Relaxed structures: Ag3TaSe2Te2

One point defect at a time was put into Ag3TaSe2Te2: Se-on-Ag antisite (site 1 of 2); Ag vacancy (site 2 of 2); Ta interstitial. The perfect cell has 32 atoms. Its lattice was held, and the atoms relaxed.

A neutral Se-on-Ag antisite (site 1 of 2) in Ag3TaSe2Te2 (Cmm2), 32-atom cell, spin-polarized, relaxed in PBEsol:
32
Lattice="-8.5118 0 -6.2 8.5118 0 -6.2 0 -9.0421 6.2" pbc="T T T"
Te -2.812 0 -9.733
Ta 0.076 0 -9.421
Ag -1.995 -2.568 -9.098
Se 0.219 -2.004 -7.965
Ag 0.032 0 -6.316
Ag 4.247 -4.336 -6.243
Se 7.382 0 -5.433
Te -6.357 0 -4.979
Te -2.19 0 -4.771
Te 2.264 0 -4.76
Te -2.017 -4.518 -4.725
Te 2.054 -4.539 -4.682
Ag 2.273 -6.916 -3.346
Ag -6.239 -2.126 -3.346
Ta 4.277 -4.583 -3.162
Ta -4.235 -4.459 -3.162
Ag 2.144 -2.26 -3.186
Ag -2.012 -2.249 -3.217
Ta 0.045 0 -3.23
Ag -1.995 -6.475 -2.898
Se 0.219 -7.039 -1.765
Se 4.33 -6.617 -1.798
Se -4.182 -2.425 -1.798
Se -4.284 -6.393 -1.652
Se 4.228 -2.65 -1.652
Se 0.055 -1.871 -1.701
Ag 4.247 -4.707 -0.043
Te -2.017 -4.525 1.475
Te 2.054 -4.503 1.518
Ag -2.012 -6.793 2.983
Ag 2.144 -6.783 3.014
Se 0.055 -7.172 4.499

A neutral Se-on-Ag antisite (site 1 of 2) in Ag3TaSe2Te2 (Cmm2), 32-atom cell, spin-polarized, relaxed in r2SCAN:
32
Lattice="-8.6912 0 -6.3246 8.6912 0 -6.3246 0 -9.2342 6.3246" pbc="T T T"
Se -1.31 0 -11.681
Te -2.811 0 -9.652
Ta 0.113 0 -9.613
Ag -2.028 -2.718 -9.167
Se 0.252 -2.011 -8.172
Ag 4.335 -4.35 -6.371
Ag 0.092 0 -6.441
Te -6.559 0 -5.093
Te -2.162 0 -4.888
Te -2.105 -4.646 -4.804
Te 2.141 -4.638 -4.776
Te 2.302 0 -4.81
Ag 2.331 -7.075 -3.466
Ag -6.36 -2.16 -3.466
Ag -2.041 -2.302 -3.345
Ag 2.174 -2.319 -3.263
Ta 0.052 0 -3.299
Ta 4.361 -4.697 -3.25
Ta -4.33 -4.538 -3.25
Ag -2.028 -6.517 -2.842
Se 4.429 -6.743 -1.912
Se -4.262 -2.491 -1.912
Se 0.252 -7.223 -1.847
Se 0.039 -1.89 -1.798
Se -4.4 -6.439 -1.706
Se 4.291 -2.795 -1.706
Ag 4.335 -4.884 -0.046
Te -2.105 -4.588 1.52
Te 2.141 -4.597 1.548
Ag -2.041 -6.933 2.98
Ag 2.174 -6.915 3.062
Se 0.039 -7.345 4.527

A neutral Ag vacancy (site 2 of 2) in Ag3TaSe2Te2 (Cmm2), 32-atom cell, relaxed in PBEsol:
{"group": "C2", "cell": {"a": 17.024, "b": 12.4, "c": 12.418, "beta": 133.27}, "sites": [["Ag", "2a", 0, 0.0035, 0], ["Ag", "2a", 0, 0.5015, 0], ["Ag", "2b", 0, 0.0047, 0.5], ["Ag", "4c", 0.2454, 0.5088, 0.9922], ["Ag", "4c", 0.2463, 0.7474, 0.7515], ["Ag", "4c", 0.2479, 0.2527, 0.7425], ["Ag", "4c", 0.2483, 0.4983, 0.5004], ["Se", "4c", 0.1319, 0.3918, 0.5283], ["Se", "4c", 0.1397, 0.8846, 0.5309], ["Se", "4c", 0.1401, 0.8849, 0.029], ["Se", "4c", 0.1409, 0.3853, 0.0292], ["Ta", "4c", 0.2498, 0.9992, 0.2506], ["Ta", "4c", 0.2499, 0.4997, 0.2495], ["Te", "4c", 0.1086, 0.6136, 0.7275], ["Te", "4c", 0.1203, 0.6227, 0.2511], ["Te", "4c", 0.1207, 0.1256, 0.2513], ["Te", "4c", 0.1219, 0.1258, 0.7517]]}

A neutral Ag vacancy (site 2 of 2) in Ag3TaSe2Te2 (Cmm2), 32-atom cell, relaxed in r2SCAN:
{"group": "C2", "cell": {"a": 17.382, "b": 12.649, "c": 12.681, "beta": 133.27}, "sites": [["Ag", "2a", 0, 0.0035, 0], ["Ag", "2a", 0, 0.5021, 0], ["Ag", "2b", 0, 0.0048, 0.5], ["Ag", "4c", 0.2464, 0.5097, 0.9932], ["Ag", "4c", 0.2474, 0.7463, 0.753], ["Ag", "4c", 0.2484, 0.2516, 0.7426], ["Ag", "4c", 0.249, 0.4982, 0.5011], ["Se", "4c", 0.1359, 0.393, 0.5335], ["Se", "4c", 0.1423, 0.8867, 0.5363], ["Se", "4c", 0.1424, 0.8872, 0.0338], ["Se", "4c", 0.1433, 0.3883, 0.0338], ["Ta", "4c", 0.2499, 0.4998, 0.2495], ["Ta", "4c", 0.25, 0.4991, 0.7492], ["Te", "4c", 0.1128, 0.6127, 0.7309], ["Te", "4c", 0.1227, 0.6202, 0.2514], ["Te", "4c", 0.1228, 0.1232, 0.2509], ["Te", "4c", 0.1241, 0.1239, 0.7509]]}

A neutral Ta interstitial in Ag3TaSe2Te2 (Cmm2), 32-atom cell, spin-polarized, relaxed in PBEsol:
33
Lattice="-8.5118 0 -6.2 8.5118 0 -6.2 0 -9.0421 6.2" pbc="T T T"
Se -0.019 -1.911 -7.788
Ta -2.162 -0.486 -7.84
Ag 4.162 -4.363 -6.299
Ag 8.361 -0.012 -6.143
Te -2.203 -0.143 -4.931
Te -2.057 -4.697 -4.601
Te 2.065 -4.35 -4.614
Te 6.156 -0.067 -4.439
Ag 6.837 -2.618 -3.532
Ag 2.269 -6.742 -3.346
Ag -6.442 -2.189 -3.308
Ta -4.324 -4.525 -3.155
Ta 4.366 -4.498 -3.209
Ag -2.076 -2.337 -3.249
Ta -0.027 -0.064 -3.154
Ta 0.05 -8.835 -3.018
Ag 2.264 -2.203 -2.937
Ag -2.162 -6.798 -2.826
Se 4.32 -6.489 -1.781
Se -4.288 -2.455 -1.845
Se 0.256 -6.76 -1.691
Se 4.599 -2.471 -1.744
Se -0.022 -2.016 -1.671
Se -4.418 -6.482 -1.641
Ag 4.308 -4.512 -0.07
Ag 0.223 -8.752 -0.014
Te -2.03 -4.75 1.237
Te -6.295 -8.994 1.373
Te 2.025 -4.493 1.429
Te 2.277 -9.02 1.657
Ag -2.184 -6.933 2.83
Ag 1.98 -6.693 3.045
Se -0.173 -7.111 4.455
